Relaxed surfaces of Ti4Cu2O9 (C2/m)

Miller indices refer to the conventional cell with roughly a = 18.3 Å, b = 3.8 Å, c = 12.2 Å, beta = 106.2°. A slab's termination, or an adsorbate's site, needn't be the most stable one. Unless it was free, the lattice is the bulk crystal's, which may come from another functional.

A (110) slab (8 Cu, 36 O and 16 Ti atoms), relaxed in r2SCAN+U with the first 28 atoms held:
60
Lattice="9.4162 0 0 -3.464 11.7421 0 0 0 20.8999" pbc="T T F"
O -2.059 10.507 7.501
Cu 0.895 2.197 7.603
O -0.542 8.107 7.665
O 0.965 5.529 7.817
Ti -0.398 10.299 7.825
O 2.499 2.931 7.972
Ti 1.089 7.464 7.958
O 3.659 0.366 8.054
Ti 2.659 4.735 8.113
O 1.744 9.395 8.206
Ti 4.253 1.971 8.271
O 3.225 6.808 8.352
O 4.689 4.269 8.497
O 6.158 1.727 8.643
O -0.205 10.015 9.758
O 1.264 7.473 9.904
O 2.728 4.934 10.049
Ti 1.699 9.771 10.13
O 4.209 2.347 10.195
Ti 3.293 7.007 10.288
O 2.293 11.376 10.347
Ti 4.863 4.278 10.443
O 3.453 8.811 10.429
Ti 6.35 1.443 10.576
O 4.987 6.213 10.584
O 6.495 3.636 10.736
Cu 5.057 9.546 10.798
O 8.012 1.235 10.9
O 0.639 10.221 6.131
O 2.066 7.746 6.296
O 3.532 5.168 6.426
O 4.254 8.965 6.465
Ti 2.338 9.951 6.502
O 3.04 11.647 6.472
O 5.033 2.586 6.555
O 5.716 6.414 6.649
Ti 3.874 7.155 6.655
O 7.195 3.889 6.826
Ti 5.441 4.447 6.817
Ti 6.964 1.678 6.972
Cu 5.819 9.723 7.017
O 8.673 1.597 7.198
Cu 7.258 7.307 7.187
Cu -0.636 4.675 7.356
Cu 6.589 7.065 11.046
Cu -1.306 4.434 11.215
O -2.72 10.142 11.207
Cu 0.132 2.022 11.381
Ti -1.011 10.061 11.43
Ti 0.512 7.294 11.585
O -1.241 7.849 11.574
Ti 2.079 4.586 11.747
O 0.237 5.327 11.754
O 0.919 9.156 11.846
O 2.913 0.094 11.927
Ti 3.614 1.789 11.898
O 1.7 2.776 11.933
O 2.421 6.574 11.974
O 3.886 3.996 12.105
O 5.313 1.52 12.27

A (110) slab with CO added as an adsorbate (1 C, 8 Cu, 37 O and 16 Ti atoms), relaxed in r2SCAN+U with the first 21 atoms held:
62
Lattice="9.4162 0 0 -3.464 11.7421 0 0 0 20.8999" pbc="T T F"
O 0.639 10.221 6.13
O 2.066 7.746 6.295
O 3.532 5.168 6.426
O 4.254 8.965 6.464
Ti 2.338 9.951 6.502
O 3.04 11.647 6.472
O 5.033 2.586 6.555
O 5.716 6.414 6.649
Ti 3.874 7.155 6.654
O 7.195 3.889 6.825
Ti 5.441 4.447 6.816
Ti 6.964 1.678 6.971
Cu 5.819 9.723 7.016
O 8.673 1.597 7.197
Cu 7.258 7.307 7.186
Cu -0.636 4.675 7.356
O -2.059 10.507 7.5
Cu 0.895 2.197 7.602
O -0.542 8.107 7.664
O 0.965 5.529 7.816
Ti -0.398 10.299 7.825
O 2.526 2.91 7.9
Ti 1.102 7.463 7.876
O 3.672 0.356 8.017
Ti 2.655 4.723 8.011
Ti 4.257 1.965 8.196
O 1.833 9.44 8.268
O 3.285 6.825 8.389
O 4.732 4.278 8.53
O 6.199 1.68 8.686
O -0.177 10.078 9.757
O 1.239 7.452 9.86
O 2.666 4.869 9.993
O 4.103 2.284 10.128
Ti 1.787 9.764 10.23
Ti 3.261 6.945 10.432
O 2.374 11.361 10.462
Ti 4.77 4.248 10.561
O 3.47 8.762 10.552
Ti 6.39 1.487 10.704
O 4.956 6.158 10.712
O 6.425 3.623 10.811
Cu 5.15 9.407 10.863
O 8.04 1.395 11.103
Cu 6.564 7.031 11.07
Cu 7.989 4.499 11.192
O -2.695 10.138 11.25
Ti -0.971 10.047 11.415
Ti 0.472 7.263 11.516
O -1.262 7.829 11.529
Ti 1.9 4.439 11.636
O 0.16 5.281 11.673
Ti 3.555 1.77 11.833
O 1.565 2.675 11.814
O 0.899 9.114 11.865
O 2.886 0.066 11.978
O 2.334 6.495 11.988
O 3.752 3.903 12.12
Cu 0.125 1.335 12.239
O 5.253 1.548 12.287
C 0.287 0.355 13.714
O -3.088 11.408 14.616

A (110) slab with CO added as an adsorbate (1 C, 8 Cu, 37 O and 16 Ti atoms), relaxed in r2SCAN+U with the first 21 atoms held:
62
Lattice="9.4162 0 0 -3.464 11.7421 0 0 0 20.8999" pbc="T T F"
O 0.639 10.221 6.13
O 2.066 7.746 6.295
O 3.532 5.168 6.426
O 4.254 8.965 6.464
Ti 2.338 9.951 6.502
O 3.04 11.647 6.472
O 5.033 2.586 6.555
O 5.716 6.414 6.649
Ti 3.874 7.155 6.654
O 7.195 3.889 6.825
Ti 5.441 4.447 6.816
Ti 6.964 1.678 6.971
Cu 5.819 9.723 7.016
O 8.673 1.597 7.197
Cu 7.258 7.307 7.186
Cu -0.636 4.675 7.356
O -2.059 10.507 7.5
Cu 0.895 2.197 7.602
O -0.542 8.107 7.664
O 0.965 5.529 7.816
Ti -0.398 10.299 7.825
O 2.524 2.916 7.925
Ti 1.098 7.468 7.875
O 3.669 0.362 8.032
Ti 2.658 4.733 8.019
Ti 4.26 1.97 8.205
O 1.817 9.434 8.264
O 3.285 6.833 8.388
O 4.747 4.283 8.534
O 6.2 1.673 8.688
O -0.21 10.042 9.749
O 1.217 7.448 9.861
O 2.691 4.884 9.999
O 4.16 2.29 10.151
Ti 1.777 9.73 10.235
Ti 3.31 7.033 10.404
O 2.3 11.375 10.449
O 3.427 8.78 10.542
Ti 4.864 4.292 10.561
Ti 6.327 1.44 10.71
O 5.012 6.213 10.672
O 6.504 3.585 10.798
O 8.026 1.103 11.115
Cu 6.631 7.009 11.065
Cu 8.091 4.428 11.214
O -2.73 10.331 11.258
Ti -1.042 10.06 11.386
Cu 0.135 1.986 11.483
Ti 0.48 7.289 11.524
O -1.265 7.904 11.54
Ti 2.026 4.578 11.67
O 0.214 5.309 11.715
Ti 3.558 1.768 11.845
O 2.952 0.079 11.946
O 1.721 2.743 11.946
O 0.928 9.11 11.876
Cu 5.066 10.971 11.915
O 2.38 6.531 11.998
O 3.863 4.002 12.112
O 5.297 1.554 12.299
C 3.941 10.574 13.238
O 3.263 10.313 14.11

A (110) slab (8 Cu, 36 O and 16 Ti atoms), relaxed in r2SCAN+U with the first 21 atoms held:
60
Lattice="9.4162 0 0 -3.464 11.7421 0 0 0 20.8999" pbc="T T F"
O 0.639 10.221 6.13
O 2.066 7.746 6.295
O 3.532 5.168 6.426
O 4.254 8.965 6.464
Ti 2.338 9.951 6.502
O 3.04 11.647 6.472
O 5.033 2.586 6.555
O 5.716 6.414 6.649
Ti 3.874 7.155 6.654
O 7.195 3.889 6.825
Ti 5.441 4.447 6.816
Ti 6.964 1.678 6.971
Cu 5.819 9.723 7.016
O 8.673 1.597 7.197
Cu 7.258 7.307 7.186
Cu -0.636 4.675 7.356
O -2.059 10.507 7.5
Cu 0.895 2.197 7.602
O -0.542 8.107 7.664
O 0.965 5.529 7.816
Ti -0.398 10.299 7.825
O 2.521 2.918 7.93
Ti 1.099 7.47 7.877
O 3.663 0.363 8.033
Ti 2.659 4.736 8.02
Ti 4.256 1.971 8.199
O 1.824 9.434 8.262
O 3.29 6.831 8.386
O 4.747 4.281 8.532
O 6.188 1.677 8.684
O -0.191 10.027 9.746
O 1.236 7.444 9.861
O 2.699 4.886 10
O 4.167 2.278 10.156
Ti 1.797 9.73 10.238
Ti 3.324 7.046 10.394
O 2.291 11.389 10.446
O 3.441 8.789 10.52
Ti 4.864 4.311 10.562
Ti 6.248 1.456 10.715
O 5.023 6.227 10.661
O 6.494 3.599 10.812
O 7.99 1.212 11.089
Cu 6.641 7.014 11.072
Cu 5.55 11.437 11.073
Cu 8.092 4.437 11.225
O -2.716 10.084 11.195
Ti -1.002 10.005 11.386
Cu 0.114 2.099 11.496
Ti 0.51 7.27 11.531
O -1.228 7.853 11.562
Ti 2.053 4.598 11.68
O 0.229 5.304 11.722
Ti 3.51 1.753 11.841
O 2.898 0.063 11.913
O 0.937 9.111 11.873
O 1.732 2.764 11.988
O 2.401 6.536 12.001
O 3.873 4.024 12.112
O 5.241 1.55 12.313

A (110) slab with H2O added as an adsorbate (8 Cu, 2 H, 37 O and 16 Ti atoms), relaxed in r2SCAN+U with the first 21 atoms held:
63
Lattice="9.4162 0 0 -3.464 11.7421 0 0 0 20.8999" pbc="T T F"
O 0.639 10.221 6.13
O 2.066 7.746 6.295
O 3.532 5.168 6.426
O 4.254 8.965 6.464
Ti 2.338 9.951 6.502
O 3.04 11.647 6.472
O 5.033 2.586 6.555
O 5.716 6.414 6.649
Ti 3.874 7.155 6.654
O 7.195 3.889 6.825
Ti 5.441 4.447 6.816
Ti 6.964 1.678 6.971
Cu 5.819 9.723 7.016
O 8.673 1.597 7.197
Cu 7.258 7.307 7.186
Cu -0.636 4.675 7.356
O -2.059 10.507 7.5
Cu 0.895 2.197 7.602
O -0.542 8.107 7.664
O 0.965 5.529 7.816
Ti -0.398 10.299 7.825
O 2.524 2.913 7.917
Ti 1.098 7.466 7.871
O 3.667 0.359 8.032
Ti 2.655 4.725 8.012
Ti 4.264 1.966 8.2
O 1.823 9.44 8.261
O 3.29 6.828 8.382
O 4.741 4.284 8.526
O 6.194 1.672 8.684
O 1.251 7.451 9.847
O -0.184 10.051 9.773
O 2.671 4.896 9.993
O 4.148 2.316 10.139
Ti 1.733 9.76 10.224
Ti 3.3 6.983 10.394
Ti 4.85 4.268 10.547
O 3.46 8.791 10.505
O 2.295 11.369 10.469
O 4.987 6.191 10.646
Ti 6.317 1.459 10.725
O 6.489 3.621 10.809
Cu 5.121 9.46 10.77
Cu 6.57 7.081 10.978
O 7.967 1.279 11.131
Cu 8.108 4.404 11.228
O -2.723 10.177 11.151
O -1.255 7.844 11.436
Ti -1.042 10.068 11.448
Cu 0.11 2.041 11.51
Ti 0.46 7.265 11.489
Ti 2.017 4.573 11.677
O 0.214 5.317 11.739
Ti 3.536 1.807 11.836
O 2.863 0.135 11.895
O 0.946 9.084 11.889
O 1.697 2.765 12.001
O 2.401 6.525 11.986
O 3.844 4.005 12.11
O 5.234 1.567 12.328
H 0.048 9.675 13.66
O -0.917 9.794 13.652
H -1.071 10.672 14.021

A (110) slab with H2O added as an adsorbate (8 Cu, 2 H, 37 O and 16 Ti atoms), relaxed in r2SCAN+U with the first 21 atoms held:
63
Lattice="9.4162 0 0 -3.464 11.7421 0 0 0 20.8999" pbc="T T F"
O 0.639 10.221 6.13
O 2.066 7.746 6.295
O 3.532 5.168 6.426
O 4.254 8.965 6.464
Ti 2.338 9.951 6.502
O 3.04 11.647 6.472
O 5.033 2.586 6.555
O 5.716 6.414 6.649
Ti 3.874 7.155 6.654
O 7.195 3.889 6.825
Ti 5.441 4.447 6.816
Ti 6.964 1.678 6.971
Cu 5.819 9.723 7.016
O 8.673 1.597 7.197
Cu 7.258 7.307 7.186
Cu -0.636 4.675 7.356
O -2.059 10.507 7.5
Cu 0.895 2.197 7.602
O -0.542 8.107 7.664
O 0.965 5.529 7.816
Ti -0.398 10.299 7.825
O 2.517 2.928 7.942
Ti 1.097 7.461 7.868
O 3.662 0.363 8.022
Ti 2.671 4.742 8.05
Ti 4.255 1.97 8.195
O 1.828 9.437 8.258
O 3.293 6.826 8.39
O 4.739 4.284 8.533
O 6.192 1.675 8.676
O -0.179 10.056 9.748
O 1.246 7.46 9.849
O 4.157 2.283 10.141
O 2.708 4.917 10.058
Ti 1.777 9.755 10.215
Ti 3.31 6.965 10.412
O 2.312 11.369 10.436
O 3.483 8.788 10.497
Ti 4.835 4.261 10.565
Ti 6.34 1.461 10.695
O 5.003 6.189 10.703
O 6.489 3.616 10.797
Cu 5.155 9.441 10.786
O 7.993 1.259 11.071
Cu 6.583 7.087 11.071
Cu 8.103 4.415 11.189
O -2.686 10.151 11.169
Cu 0.14 1.995 11.446
Ti -0.981 10.047 11.403
Ti 0.488 7.288 11.498
O -1.249 7.871 11.566
O 0.222 5.314 11.683
Ti 3.584 1.742 11.836
Ti 1.978 4.522 11.776
O 1.724 2.712 11.927
O 0.924 9.121 11.861
O 2.917 0.053 11.967
O 2.384 6.606 12.007
O 3.885 3.935 12.135
O 5.278 1.533 12.314
O 2.138 4.847 13.948
H 2.391 5.784 13.893
H 2.969 4.39 14.142

A (110) slab with H2O added as an adsorbate (8 Cu, 2 H, 37 O and 16 Ti atoms), relaxed in r2SCAN+U with the first 21 atoms held:
63
Lattice="9.4162 0 0 -3.464 11.7421 0 0 0 20.8999" pbc="T T F"
O 0.639 10.221 6.13
O 2.066 7.746 6.295
O 3.532 5.168 6.426
O 4.254 8.965 6.464
Ti 2.338 9.951 6.502
O 3.04 11.647 6.472
O 5.033 2.586 6.555
O 5.716 6.414 6.649
Ti 3.874 7.155 6.654
O 7.195 3.889 6.825
Ti 5.441 4.447 6.816
Ti 6.964 1.678 6.971
Cu 5.819 9.723 7.016
O 8.673 1.597 7.197
Cu 7.258 7.307 7.186
Cu -0.636 4.675 7.356
O -2.059 10.507 7.5
Cu 0.895 2.197 7.602
O -0.542 8.107 7.664
O 0.965 5.529 7.816
Ti -0.398 10.299 7.825
O 2.523 2.92 7.947
Ti 1.099 7.466 7.872
Ti 2.654 4.733 8.017
O 3.672 0.368 8.086
Ti 4.264 1.982 8.268
O 1.829 9.42 8.251
O 3.289 6.821 8.381
O 4.76 4.28 8.541
O 6.198 1.69 8.675
O -0.174 10.014 9.747
O 1.24 7.441 9.85
O 2.709 4.902 10.009
O 4.204 2.354 10.238
Ti 1.779 9.731 10.2
Ti 3.341 6.946 10.402
O 2.358 11.333 10.37
Ti 4.885 4.204 10.516
O 3.476 8.765 10.492
O 5.025 6.174 10.625
Ti 6.36 1.419 10.678
O 6.519 3.633 10.821
Cu 5.143 9.418 10.754
O 8.04 1.296 11.01
Cu 6.601 7.052 11.051
O -2.692 10.109 11.114
Cu -1.282 4.392 11.223
Cu 0.211 2.034 11.295
Ti -1.006 9.922 11.391
Ti 0.544 7.284 11.527
Ti 1.949 4.533 11.641
O -1.231 7.828 11.576
O 1.837 2.717 11.713
O 0.227 5.293 11.747
O 0.958 9.083 11.866
O 2.386 6.546 11.976
Ti 3.574 1.534 12.085
O -0.518 11.607 12.078
O 5.367 1.404 12.271
O 3.889 4.258 12.253
H 3.955 3.675 13.059
O 3.403 2.267 13.836
H 4.094 1.945 14.425

A (110) slab with H2O added as an adsorbate (8 Cu, 2 H, 37 O and 16 Ti atoms), relaxed in r2SCAN+U with the first 21 atoms held:
63
Lattice="9.4162 0 0 -3.464 11.7421 0 0 0 20.8999" pbc="T T F"
O 0.639 10.221 6.13
O 2.066 7.746 6.295
O 3.532 5.168 6.426
O 4.254 8.965 6.464
Ti 2.338 9.951 6.502
O 3.04 11.647 6.472
O 5.033 2.586 6.555
O 5.716 6.414 6.649
Ti 3.874 7.155 6.654
O 7.195 3.889 6.825
Ti 5.441 4.447 6.816
Ti 6.964 1.678 6.971
Cu 5.819 9.723 7.016
O 8.673 1.597 7.197
Cu 7.258 7.307 7.186
Cu -0.636 4.675 7.356
O -2.059 10.507 7.5
Cu 0.895 2.197 7.602
O -0.542 8.107 7.664
O 0.965 5.529 7.816
Ti -0.398 10.299 7.825
O 2.522 2.914 7.932
Ti 1.099 7.462 7.872
Ti 2.661 4.725 8.012
O 3.67 0.363 8.06
Ti 4.263 1.976 8.235
O 1.827 9.431 8.258
O 3.292 6.831 8.383
O 4.744 4.274 8.534
O 6.195 1.682 8.68
O -0.185 10.028 9.752
O 1.248 7.445 9.855
O 2.702 4.902 9.992
O 4.168 2.313 10.196
Ti 1.775 9.739 10.215
Ti 3.335 6.967 10.399
O 2.313 11.353 10.421
O 3.483 8.785 10.505
Ti 4.846 4.232 10.571
O 5.017 6.183 10.648
Ti 6.336 1.446 10.691
O 6.499 3.627 10.836
Cu 5.153 9.431 10.799
O 7.998 1.26 11.049
Cu 6.601 7.061 11.05
Cu -1.294 4.405 11.241
O -2.681 10.12 11.182
Cu 0.152 2.009 11.368
Ti -0.981 9.972 11.403
Ti 0.519 7.259 11.52
O -1.232 7.844 11.561
Ti 2.022 4.535 11.653
O 1.751 2.718 11.812
O 0.237 5.303 11.757
Ti 3.557 1.664 11.946
O 0.939 9.094 11.871
O 2.407 6.542 11.979
O -0.518 11.733 11.997
O 3.85 4.086 12.17
O 5.315 1.49 12.305
H 3.787 3.158 13.837
O 3.486 2.251 14.051
H 4.271 1.814 14.408

A (110) slab with H2O added as an adsorbate (8 Cu, 2 H, 37 O and 16 Ti atoms), relaxed in r2SCAN+U with the first 21 atoms held:
63
Lattice="9.4162 0 0 -3.464 11.7421 0 0 0 20.8999" pbc="T T F"
O 0.639 10.221 6.13
O 2.066 7.746 6.295
O 3.532 5.168 6.426
O 4.254 8.965 6.464
Ti 2.338 9.951 6.502
O 3.04 11.647 6.472
O 5.033 2.586 6.555
O 5.716 6.414 6.649
Ti 3.874 7.155 6.654
O 7.195 3.889 6.825
Ti 5.441 4.447 6.816
Ti 6.964 1.678 6.971
Cu 5.819 9.723 7.016
O 8.673 1.597 7.197
Cu 7.258 7.307 7.186
Cu -0.636 4.675 7.356
O -2.059 10.507 7.5
Cu 0.895 2.197 7.602
O -0.542 8.107 7.664
O 0.965 5.529 7.816
Ti -0.398 10.299 7.825
O 2.525 2.91 7.916
Ti 1.107 7.473 7.906
O 3.67 0.36 8.019
Ti 2.651 4.723 8.005
Ti 4.263 1.965 8.199
O 1.828 9.43 8.268
O 3.281 6.833 8.388
O 4.74 4.274 8.525
O 6.196 1.672 8.68
O -0.191 10.075 9.742
O 1.266 7.468 9.921
O 2.679 4.881 9.983
O 4.151 2.289 10.144
Ti 1.756 9.745 10.234
Ti 3.279 6.98 10.407
O 2.307 11.361 10.448
Ti 4.855 4.264 10.542
O 4.985 6.18 10.635
O 3.471 8.788 10.573
Ti 6.335 1.451 10.708
O 6.495 3.613 10.795
Cu 5.145 9.441 10.858
Cu 6.546 7.091 11.008
O 7.988 1.268 11.099
Cu 8.116 4.389 11.198
O -2.696 10.154 11.235
Ti -0.978 10.103 11.397
Cu 0.128 2.019 11.502
O -1.273 7.843 11.49
Ti 0.413 7.268 11.612
Ti 2.018 4.538 11.651
O 0.226 5.307 11.68
Ti 3.572 1.792 11.854
O 0.872 9.188 11.875
O 2.9 0.1 11.956
O 1.715 2.736 11.998
O 2.467 6.46 12.021
O 3.856 3.971 12.103
O 5.269 1.555 12.324
H 1.633 7.019 13.746
O 0.718 7.349 13.783
H 0.819 8.303 13.914

A (110) slab (8 Cu, 36 O and 16 Ti atoms), relaxed in r2SCAN+U with the first 21 atoms held:
60
Lattice="9.4162 0 0 -3.464 11.7421 0 0 0 20.8999" pbc="T T F"
O 0.639 10.221 6.13
O 2.066 7.746 6.295
O 3.532 5.168 6.426
O 4.254 8.965 6.464
Ti 2.338 9.951 6.502
O 3.04 11.647 6.472
O 5.033 2.586 6.555
O 5.716 6.414 6.649
Ti 3.874 7.155 6.654
O 7.195 3.889 6.825
Ti 5.441 4.447 6.816
Ti 6.964 1.678 6.971
Cu 5.819 9.723 7.016
O 8.673 1.597 7.197
Cu 7.258 7.307 7.186
Cu -0.636 4.675 7.356
O -2.059 10.507 7.5
Cu 0.895 2.197 7.602
O -0.542 8.107 7.664
O 0.965 5.529 7.816
Ti -0.398 10.299 7.825
O 2.523 2.914 7.922
Ti 1.1 7.465 7.877
O 3.668 0.359 8.031
Ti 2.658 4.726 8.015
Ti 4.264 1.967 8.206
O 1.828 9.436 8.263
O 3.289 6.83 8.387
O 4.739 4.279 8.529
O 6.194 1.676 8.682
O -0.183 10.05 9.751
O 1.249 7.453 9.864
O 2.681 4.894 10.001
O 4.145 2.295 10.151
Ti 1.766 9.753 10.226
Ti 3.31 6.976 10.404
O 3.477 8.789 10.521
O 2.303 11.368 10.454
Ti 4.845 4.26 10.559
Ti 6.326 1.462 10.719
O 4.999 6.187 10.661
O 6.49 3.621 10.811
Cu 5.151 9.435 10.817
Cu 6.585 7.067 11.048
O 7.979 1.277 11.106
Cu 8.108 4.409 11.232
O -2.684 10.134 11.192
Ti -0.979 10.043 11.41
Cu 0.127 2.02 11.491
Ti 0.485 7.27 11.524
O -1.244 7.844 11.54
Ti 2.019 4.552 11.683
O 0.223 5.311 11.738
O 2.91 0.064 11.949
Ti 3.551 1.758 11.856
O 0.917 9.114 11.871
O 1.716 2.739 11.974
O 2.404 6.527 11.993
O 3.848 4 12.119
O 5.253 1.56 12.325
